Relaxed structures: P-4m2 Ga2AsP(100) [zincblende (110)] on Fm-3m PbSe(100)

5 cells of Ga2AsP(100) on 6 of PbSe(100), with [02-1] along [01-3]; the film is strained by +4.8% and −0.7% in the plane and −1.4% along its normal. The learned potential PET-MAD placed the film on the substrate, for up to three pairs of terminations. DFT then relaxed up to 6 Å on each side of the interface, with the rest of the substrate held and the rest of the film rigid, and the same atoms of each slab alone.

The interface (30 As, 60 Ga, 30 P, 48 Pb and 48 Se atoms), relaxed in r2SCAN+rVV10:
216
Lattice="4.3452 8.6904 0 -8.6904 8.6904 0 0 0 60.48" pbc="T T F"
Se -0.003 4.338 7.369
Pb -2.178 6.516 7.39
Pb 2.167 6.516 7.39
Se -4.348 8.683 7.369
Se -0.003 8.683 7.369
Pb -6.523 10.861 7.39
Pb -2.178 10.861 7.39
Pb 2.168 10.861 7.39
Se -4.348 13.028 7.369
Se -0.003 13.028 7.369
Pb -2.178 15.206 7.39
Se -4.348 17.373 7.369
Pb -0.003 4.345 10.267
Se -2.177 6.514 10.274
Se 2.168 6.514 10.274
Pb -4.349 8.69 10.267
Pb -0.004 8.69 10.267
Pb 4.342 8.69 10.267
Se -6.522 10.859 10.274
Se -2.177 10.859 10.274
Se 2.168 10.859 10.274
Pb -4.349 13.035 10.267
Pb -0.004 13.035 10.267
Se -2.177 15.204 10.274
Se 0 0 13.476
Pb -2.173 2.173 13.476
Se -4.345 4.345 13.476
Se 0 4.345 13.476
Pb -6.518 6.518 13.476
Pb -2.173 6.518 13.476
Pb 2.173 6.518 13.476
Se -4.345 8.69 13.476
Se 0 8.69 13.476
Pb -6.518 10.863 13.476
Pb -2.173 10.863 13.476
Se -4.345 13.036 13.476
Pb 0 0 16.549
Se -2.173 2.173 16.549
Pb -4.345 4.345 16.549
Pb 0 4.345 16.549
Se -6.518 6.518 16.549
Se -2.173 6.518 16.549
Se 2.173 6.518 16.549
Pb -4.345 8.69 16.549
Pb 0 8.69 16.549
Se -6.518 10.863 16.549
Se -2.173 10.863 16.549
Pb -4.345 13.036 16.549
Se 0 0 19.621
Pb -2.173 2.173 19.621
Se -4.345 4.345 19.621
Se 0 4.345 19.621
Pb -6.518 6.518 19.621
Pb -2.173 6.518 19.621
Pb 2.173 6.518 19.621
Se -4.345 8.69 19.621
Se 0 8.69 19.621
Pb -6.518 10.863 19.621
Pb -2.173 10.863 19.621
Se -4.345 13.036 19.621
Pb 0 0 22.694
Se -2.173 2.173 22.694
Pb -4.345 4.345 22.694
Pb 0 4.345 22.694
Se -6.518 6.518 22.694
Se -2.173 6.518 22.694
Se 2.173 6.518 22.694
Pb -4.345 8.69 22.694
Pb 0 8.69 22.694
Se -6.518 10.863 22.694
Se -2.173 10.863 22.694
Pb -4.345 13.036 22.694
Se -0.097 4.385 25.743
Pb 2.085 10.871 25.694
Se 0 13.03 25.674
Pb -2.258 15.208 25.694
Pb -2.179 6.597 25.809
Pb 2.178 6.557 25.787
Se -8.673 8.709 25.833
Se 0.03 8.69 25.759
Pb -6.508 10.944 25.794
Pb -2.067 10.863 25.757
Se -4.269 13.036 25.803
Se -4.402 8.775 25.94
Pb 0.033 4.428 28.649
Se 2.221 6.323 28.648
Se -2.352 6.6 28.691
Se -6.616 11 28.651
Pb -4.153 8.751 28.829
Pb 0.059 0.293 28.932
Pb -4.439 4.589 28.914
Se -1.877 10.601 28.97
Pb -4.172 12.722 29.074
Se -2.3 2.425 29.474
Se -2.625 15.24 29.586
Pb 0.5 8.247 29.798
P -0.937 5.782 31.587
Ga -1.509 10.91 31.569
Ga -2.187 3.675 31.653
P 2.509 7.567 31.737
P -7.272 9.371 31.685
P -3.833 11.235 31.684
P -0.158 12.841 31.696
Ga -3.759 15.88 31.746
Ga -4.996 9.24 31.997
Ga 1.279 5.648 32.164
As -0.62 9.309 33.365
Ga -1.624 7.067 33.485
As -4.059 7.555 33.487
Ga 0.875 1.834 33.644
As -1.49 2.343 33.58
Ga -5.158 5.357 33.59
Ga 1.812 8.835 33.597
As -3.208 14.475 33.629
Ga -4.282 12.297 33.713
As -6.666 12.685 33.687
Ga -1.251 10.613 35.43
Ga -2.164 3.709 35.5
Ga 1.281 5.454 35.542
P -1.074 5.846 35.493
P 2.409 7.564 35.531
Ga -4.749 8.89 35.489
P -7.119 9.277 35.539
P -0.178 12.771 35.508
Ga -3.914 15.87 35.519
P -3.618 10.995 35.554
Ga 0.925 1.866 37.434
As -1.484 2.34 37.435
As 1.992 4.078 37.435
Ga -5.159 5.342 37.434
Ga -1.682 7.08 37.434
As -4.091 7.554 37.435
Ga 1.794 8.818 37.434
As -0.615 9.292 37.435
Ga -4.29 12.294 37.434
As -3.222 14.507 37.435
Ga -2.151 3.697 39.363
Ga 1.325 5.436 39.363
P -1.043 5.82 39.362
P 2.433 7.558 39.362
Ga -4.758 8.912 39.363
P -7.127 9.296 39.362
Ga -1.282 10.65 39.363
P -3.65 11.034 39.362
P -0.174 12.772 39.362
Ga -3.889 15.864 39.363
Ga 0.925 1.866 41.29
As -1.484 2.34 41.291
As 1.992 4.078 41.291
Ga -5.159 5.342 41.29
Ga -1.682 7.08 41.29
As -4.091 7.554 41.291
Ga 1.794 8.818 41.29
As -0.615 9.292 41.291
Ga -4.29 12.294 41.29
As -3.222 14.507 41.291
Ga -2.151 3.697 43.219
Ga 1.325 5.436 43.219
P -1.043 5.82 43.218
P 2.433 7.558 43.218
Ga -4.758 8.912 43.219
P -7.127 9.296 43.218
Ga -1.282 10.65 43.219
P -3.65 11.034 43.218
P -0.174 12.772 43.218
Ga -3.889 15.864 43.219
Ga 0.925 1.866 45.146
As -1.484 2.34 45.147
As 1.992 4.078 45.147
Ga -5.159 5.342 45.146
Ga -1.682 7.08 45.146
As -4.091 7.554 45.147
Ga 1.794 8.818 45.146
As -0.615 9.292 45.147
Ga -4.29 12.294 45.146
As -3.222 14.507 45.147
Ga -2.151 3.697 47.075
Ga 1.325 5.436 47.075
P -1.043 5.82 47.074
P 2.433 7.558 47.074
Ga -4.758 8.912 47.075
P -7.127 9.296 47.074
Ga -1.282 10.65 47.075
P -3.65 11.034 47.074
P -0.174 12.772 47.074
Ga -3.889 15.864 47.075
Ga 0.922 1.89 48.977
As -1.494 2.373 49.027
As 1.982 4.111 49.027
Ga -5.161 5.366 48.977
Ga -1.685 7.104 48.977
As -4.101 7.588 49.027
Ga 1.791 8.842 48.977
As -0.625 9.326 49.027
Ga -4.292 12.318 48.977
As -3.232 14.54 49.027
P -1.044 5.818 50.906
P 2.432 7.556 50.906
P -7.127 9.294 50.906
P -3.651 11.032 50.906
P -0.175 12.77 50.906
Ga -2.153 3.696 51.033
Ga 1.323 5.434 51.033
Ga -4.76 8.91 51.033
Ga -1.284 10.648 51.033
Ga -3.891 15.862 51.033
Ga 0.732 2.247 52.365
Ga -5.351 5.723 52.365
Ga -1.875 7.461 52.365
Ga 1.601 9.199 52.365
Ga -4.482 12.675 52.365
As -1.55 2.465 53.094
As 1.927 4.203 53.094
As -4.157 7.679 53.094
As -0.681 9.417 53.094
As -3.288 14.631 53.094

The strained slab of P-4m2 Ga2AsP(100) [zincblende (110)] alone (30 As, 60 Ga and 30 P atoms), relaxed in r2SCAN+rVV10:
120
Lattice="4.3452 8.6904 0 -8.6904 8.6904 0 0 0 35.84" pbc="T T F"
P -1.123 5.929 7.14
P 2.356 7.666 7.141
P -7.204 9.406 7.141
P -3.73 11.145 7.14
P -0.253 12.881 7.141
Ga -2.342 4.024 7.684
Ga 1.134 5.759 7.685
Ga -4.948 9.238 7.687
Ga -1.473 10.976 7.684
Ga -4.079 16.191 7.684
Ga 0.92 1.864 9.147
Ga -5.164 5.338 9.146
Ga -1.688 7.078 9.145
Ga 1.789 8.816 9.145
Ga -4.294 12.292 9.146
As -1.486 2.326 9.173
As 1.991 4.062 9.174
As -4.094 7.538 9.176
As -0.617 9.277 9.172
As -3.225 14.493 9.173
Ga -2.167 3.697 11.122
Ga 1.308 5.434 11.122
P -1.064 5.83 11.115
P 2.411 7.566 11.114
Ga -4.774 8.912 11.123
P -7.147 9.305 11.116
Ga -1.299 10.648 11.121
P -3.67 11.044 11.115
P -0.194 12.781 11.116
Ga -3.907 15.864 11.122
Ga 0.917 1.866 13.041
As -1.492 2.34 13.041
As 1.985 4.078 13.041
Ga -5.166 5.342 13.041
Ga -1.69 7.08 13.041
As -4.099 7.554 13.041
Ga 1.786 8.818 13.041
As -0.623 9.292 13.041
Ga -4.297 12.294 13.041
As -3.23 14.506 13.041
Ga -2.158 3.697 14.969
Ga 1.318 5.435 14.969
P -1.051 5.819 14.969
P 2.426 7.558 14.969
Ga -4.765 8.911 14.969
P -7.134 9.296 14.969
Ga -1.289 10.649 14.969
P -3.658 11.034 14.969
P -0.182 12.772 14.969
Ga -3.896 15.864 14.969
Ga 0.917 1.866 16.897
As -1.492 2.34 16.897
As 1.985 4.078 16.897
Ga -5.166 5.342 16.897
Ga -1.69 7.08 16.897
As -4.099 7.554 16.897
Ga 1.786 8.818 16.897
As -0.623 9.292 16.897
Ga -4.297 12.294 16.897
As -3.23 14.506 16.897
Ga -2.158 3.697 18.825
Ga 1.318 5.435 18.825
P -1.051 5.819 18.825
P 2.426 7.558 18.825
Ga -4.765 8.911 18.825
P -7.134 9.296 18.825
Ga -1.289 10.649 18.825
P -3.658 11.034 18.825
P -0.182 12.772 18.825
Ga -3.896 15.864 18.825
Ga 0.917 1.866 20.753
As -1.492 2.34 20.753
As 1.985 4.078 20.753
Ga -5.166 5.342 20.753
Ga -1.69 7.08 20.753
As -4.099 7.554 20.753
Ga 1.786 8.818 20.753
As -0.623 9.292 20.753
Ga -4.297 12.294 20.753
As -3.23 14.506 20.753
Ga -2.158 3.697 22.681
Ga 1.318 5.435 22.681
P -1.051 5.819 22.681
P 2.426 7.558 22.681
Ga -4.765 8.911 22.681
P -7.134 9.296 22.681
Ga -1.289 10.649 22.681
P -3.658 11.034 22.681
P -0.182 12.772 22.681
Ga -3.896 15.864 22.681
Ga 0.915 1.889 24.583
As -1.501 2.373 24.634
As 1.975 4.111 24.634
Ga -5.168 5.365 24.583
Ga -1.692 7.104 24.583
As -4.108 7.587 24.634
Ga 1.784 8.842 24.583
As -0.632 9.325 24.634
Ga -4.299 12.318 24.583
As -3.239 14.54 24.634
P -1.051 5.817 26.513
P 2.425 7.556 26.513
P -7.135 9.294 26.513
P -3.659 11.032 26.513
P -0.182 12.77 26.513
Ga -2.16 3.695 26.639
Ga 1.316 5.433 26.639
Ga -4.767 8.909 26.639
Ga -1.291 10.648 26.639
Ga -3.898 15.862 26.639
Ga 0.725 2.247 27.971
Ga -5.358 5.723 27.971
Ga -1.882 7.461 27.971
Ga 1.594 9.199 27.971
Ga -4.489 12.675 27.971
As -1.557 2.464 28.7
As 1.919 4.202 28.7
As -4.164 7.678 28.7
As -0.688 9.416 28.7
As -3.295 14.631 28.7

The interface (30 As, 60 Ga, 30 P, 48 Pb and 48 Se atoms), relaxed in r2SCAN+rVV10:
216
Lattice="4.3452 8.6904 0 -8.6904 8.6904 0 0 0 60.48" pbc="T T F"
Se -0.003 4.338 7.228
Pb -2.178 6.516 7.249
Pb 2.167 6.516 7.249
Se -4.348 8.683 7.228
Se -0.003 8.683 7.228
Pb -6.523 10.861 7.249
Pb -2.178 10.861 7.249
Pb 2.168 10.861 7.249
Se -4.348 13.028 7.228
Se -0.003 13.028 7.228
Pb -2.178 15.206 7.249
Se -4.348 17.373 7.228
Pb -0.003 4.345 10.126
Se -2.177 6.514 10.133
Se 2.168 6.514 10.133
Pb -4.349 8.69 10.126
Pb -0.004 8.69 10.126
Pb 4.342 8.69 10.126
Se -6.522 10.859 10.133
Se -2.177 10.859 10.133
Se 2.168 10.859 10.133
Pb -4.349 13.035 10.126
Pb -0.004 13.035 10.126
Se -2.177 15.204 10.133
Se 0 0 13.335
Pb -2.173 2.173 13.335
Se -4.345 4.345 13.335
Se 0 4.345 13.335
Pb -6.518 6.518 13.335
Pb -2.173 6.518 13.335
Pb 2.173 6.518 13.335
Se -4.345 8.69 13.335
Se 0 8.69 13.335
Pb -6.518 10.863 13.335
Pb -2.173 10.863 13.335
Se -4.345 13.036 13.335
Pb 0 0 16.407
Se -2.173 2.173 16.407
Pb -4.345 4.345 16.407
Pb 0 4.345 16.407
Se -6.518 6.518 16.407
Se -2.173 6.518 16.407
Se 2.173 6.518 16.407
Pb -4.345 8.69 16.407
Pb 0 8.69 16.407
Se -6.518 10.863 16.407
Se -2.173 10.863 16.407
Pb -4.345 13.036 16.407
Se 0 0 19.48
Pb -2.173 2.173 19.48
Se -4.345 4.345 19.48
Se 0 4.345 19.48
Pb -6.518 6.518 19.48
Pb -2.173 6.518 19.48
Pb 2.173 6.518 19.48
Se -4.345 8.69 19.48
Se 0 8.69 19.48
Pb -6.518 10.863 19.48
Pb -2.173 10.863 19.48
Se -4.345 13.036 19.48
Pb 0 0 22.552
Se -2.173 2.173 22.552
Pb -4.345 4.345 22.552
Pb 0 4.345 22.552
Se -6.518 6.518 22.552
Se -2.173 6.518 22.552
Se 2.173 6.518 22.552
Pb -4.345 8.69 22.552
Pb 0 8.69 22.552
Se -6.518 10.863 22.552
Se -2.173 10.863 22.552
Pb -4.345 13.036 22.552
Pb 2.166 6.529 25.526
Se -0.002 8.671 25.648
Pb -2.147 6.508 25.696
Se -4.331 8.65 25.736
Se 4.263 8.69 25.676
Pb -6.5 10.847 25.679
Pb 2.114 10.865 25.707
Se -4.375 13.042 25.748
Se -0.052 13.062 25.712
Pb -2.245 15.209 25.741
Se 0.037 4.33 25.754
Pb -2.194 10.854 25.767
Se -6.522 10.758 28.514
Se -2.244 2.252 28.603
Pb -4.373 4.391 28.618
Se -2.116 6.462 28.586
Pb -4.345 8.632 28.642
Pb -0.057 0.084 28.677
Pb -0.008 4.214 28.677
Se -2.153 10.783 28.747
Se -2.244 15.239 28.666
Pb -0.094 8.655 28.797
Pb -4.274 13.085 28.886
Se 2.265 6.451 29.563
As -3.864 6.14 31.691
As 3.207 9.538 31.699
As -6.42 11.344 31.749
As -0.32 7.878 31.762
As -2.964 13.027 31.757
Ga 2.077 7.363 31.894
Ga -1.556 5.906 32.337
Ga -0.66 12.845 32.411
Ga -7.582 9.365 32.451
Ga -4.156 11.072 32.463
Ga -1.8 2.131 33.706
Ga 1.667 3.905 33.783
P -0.714 4.273 33.815
P 2.732 6.03 33.786
Ga -4.449 7.336 33.792
Ga -0.955 9.104 33.769
P 0.169 11.211 33.849
Ga -3.621 14.323 33.761
P -6.794 7.717 33.888
P -3.322 9.447 33.891
Ga 2.119 7.279 35.736
As -0.293 7.765 35.739
As 3.164 9.511 35.724
As -2.91 12.982 35.73
Ga -1.354 5.544 35.771
As -3.765 6.016 35.755
Ga -7.463 9.03 35.798
Ga -3.984 10.768 35.8
As -6.394 11.245 35.758
Ga -0.495 12.499 35.785
Ga -1.836 2.152 37.688
Ga 1.64 3.89 37.688
P -0.729 4.274 37.687
P 2.747 6.013 37.687
Ga -4.443 7.366 37.688
P -6.812 7.751 37.687
Ga -0.967 9.104 37.688
P -3.336 9.489 37.687
P 0.14 11.227 37.687
Ga -3.574 14.319 37.688
Ga -1.368 5.535 39.615
As -3.777 6.009 39.616
Ga 2.108 7.273 39.615
As -0.301 7.747 39.616
Ga -7.451 9.011 39.615
As 3.175 9.485 39.616
Ga -3.975 10.749 39.615
As -6.384 11.223 39.616
Ga -0.499 12.487 39.615
As -2.908 12.961 39.616
Ga -1.836 2.152 41.544
Ga 1.64 3.89 41.544
P -0.729 4.274 41.543
P 2.747 6.013 41.543
Ga -4.443 7.366 41.544
P -6.812 7.751 41.543
Ga -0.967 9.104 41.544
P -3.336 9.489 41.543
P 0.14 11.227 41.543
Ga -3.574 14.319 41.544
Ga -1.368 5.535 43.471
As -3.777 6.009 43.472
Ga 2.108 7.273 43.471
As -0.301 7.747 43.472
Ga -7.451 9.011 43.471
As 3.175 9.485 43.472
Ga -3.975 10.749 43.471
As -6.384 11.223 43.472
Ga -0.499 12.487 43.471
As -2.908 12.961 43.472
Ga -1.836 2.152 45.4
Ga 1.64 3.89 45.4
P -0.729 4.274 45.399
P 2.747 6.013 45.399
Ga -4.443 7.366 45.4
P -6.812 7.751 45.399
Ga -0.967 9.104 45.4
P -3.336 9.489 45.399
P 0.14 11.227 45.399
Ga -3.574 14.319 45.4
Ga -1.368 5.535 47.327
As -3.777 6.009 47.328
Ga 2.108 7.273 47.327
As -0.301 7.747 47.328
Ga -7.451 9.011 47.327
As 3.175 9.485 47.328
Ga -3.975 10.749 47.327
As -6.384 11.223 47.328
Ga -0.499 12.487 47.327
As -2.908 12.961 47.328
Ga -1.846 2.152 49.247
Ga 1.63 3.89 49.247
Ga -4.453 7.366 49.247
Ga -0.977 9.104 49.247
Ga -3.584 14.319 49.247
P -0.742 4.285 49.253
P 2.734 6.023 49.253
P -6.825 7.761 49.253
P -3.349 9.499 49.253
P 0.127 11.237 49.253
Ga -1.366 5.533 51.222
As -3.772 5.995 51.195
Ga 2.11 7.271 51.222
As -0.296 7.733 51.195
Ga -7.45 9.009 51.222
As 3.18 9.471 51.195
Ga -3.974 10.748 51.222
As -6.379 11.209 51.195
Ga -0.497 12.486 51.222
As -2.903 12.947 51.195
Ga -2.02 2.479 52.683
Ga 1.456 4.217 52.683
Ga -4.628 7.693 52.683
Ga -1.151 9.431 52.683
Ga -3.759 14.646 52.683
P -0.801 4.386 53.227
P 2.675 6.124 53.227
P -6.884 7.862 53.227
P -3.408 9.6 53.227
P 0.068 11.338 53.227

The strained slab of P-4m2 Ga2AsP(100) [zincblende (110)] alone (30 As, 60 Ga and 30 P atoms), relaxed in r2SCAN+rVV10:
120
Lattice="4.3452 8.6904 0 -8.6904 8.6904 0 0 0 35.84" pbc="T T F"
As -3.846 6.119 7.143
As -0.37 7.856 7.142
As 3.106 9.593 7.143
As -6.452 11.332 7.144
As -2.976 13.071 7.143
Ga -1.569 5.908 7.882
Ga 1.907 7.645 7.881
Ga -7.652 9.384 7.882
Ga -4.175 11.123 7.882
Ga -0.699 12.861 7.882
Ga -1.852 2.139 9.2
Ga 1.624 3.877 9.201
Ga -4.459 7.354 9.2
Ga -0.983 9.091 9.2
Ga -3.59 14.306 9.2
P -0.739 4.259 9.323
P 2.738 5.997 9.323
P -6.822 7.735 9.323
P -3.346 9.474 9.323
P 0.13 11.211 9.323
As -3.798 6.033 11.204
As -0.322 7.771 11.204
As 3.155 9.509 11.204
As -6.404 11.246 11.204
As -2.928 12.985 11.204
Ga -1.384 5.548 11.258
Ga 2.092 7.286 11.258
Ga -7.467 9.023 11.258
Ga -3.99 10.762 11.258
Ga -0.514 12.5 11.259
Ga -1.851 2.147 13.161
Ga 1.625 3.885 13.161
P -0.743 4.27 13.16
P 2.733 6.008 13.16
Ga -4.458 7.362 13.161
P -6.826 7.746 13.16
Ga -0.982 9.1 13.161
P -3.35 9.484 13.16
P 0.126 11.222 13.16
Ga -3.589 14.314 13.161
Ga -1.382 5.53 15.088
As -3.791 6.004 15.089
Ga 2.094 7.268 15.088
As -0.315 7.742 15.089
Ga -7.466 9.006 15.088
As 3.161 9.48 15.089
Ga -3.99 10.745 15.088
As -6.398 11.218 15.089
Ga -0.513 12.482 15.088
As -2.922 12.956 15.089
Ga -1.851 2.147 17.017
Ga 1.625 3.885 17.017
P -0.743 4.27 17.016
P 2.733 6.008 17.016
Ga -4.458 7.362 17.017
P -6.826 7.746 17.016
Ga -0.982 9.1 17.017
P -3.35 9.484 17.016
P 0.126 11.222 17.016
Ga -3.589 14.314 17.017
Ga -1.382 5.53 18.944
As -3.791 6.004 18.945
Ga 2.094 7.268 18.944
As -0.315 7.742 18.945
Ga -7.466 9.006 18.944
As 3.161 9.48 18.945
Ga -3.99 10.745 18.944
As -6.398 11.218 18.945
Ga -0.513 12.482 18.944
As -2.922 12.956 18.945
Ga -1.851 2.147 20.872
Ga 1.625 3.885 20.872
P -0.743 4.27 20.872
P 2.733 6.008 20.872
Ga -4.458 7.362 20.872
P -6.826 7.746 20.872
Ga -0.982 9.1 20.872
P -3.35 9.484 20.872
P 0.126 11.222 20.872
Ga -3.589 14.314 20.872
Ga -1.382 5.53 22.8
As -3.791 6.004 22.801
Ga 2.094 7.268 22.8
As -0.315 7.742 22.801
Ga -7.466 9.006 22.8
As 3.161 9.48 22.801
Ga -3.99 10.745 22.8
As -6.398 11.218 22.801
Ga -0.513 12.482 22.8
As -2.922 12.956 22.801
Ga -1.861 2.147 24.72
Ga 1.615 3.886 24.72
P -0.757 4.28 24.726
P 2.72 6.018 24.726
Ga -4.468 7.362 24.72
P -6.84 7.756 24.726
Ga -0.992 9.1 24.72
P -3.364 9.494 24.726
P 0.113 11.232 24.726
Ga -3.599 14.314 24.72
Ga -1.381 5.529 26.695
As -3.787 5.99 26.668
Ga 2.095 7.267 26.695
As -0.31 7.728 26.668
Ga -7.464 9.005 26.695
As 3.166 9.466 26.668
Ga -3.988 10.743 26.695
As -6.394 11.204 26.668
Ga -0.512 12.481 26.695
As -2.917 12.942 26.668
Ga -2.035 2.474 28.156
Ga 1.441 4.212 28.156
Ga -4.642 7.688 28.156
Ga -1.166 9.427 28.156
Ga -3.773 14.641 28.156
P -0.815 4.381 28.7
P 2.661 6.119 28.7
P -6.899 7.857 28.7
P -3.422 9.595 28.7
P 0.054 11.334 28.7
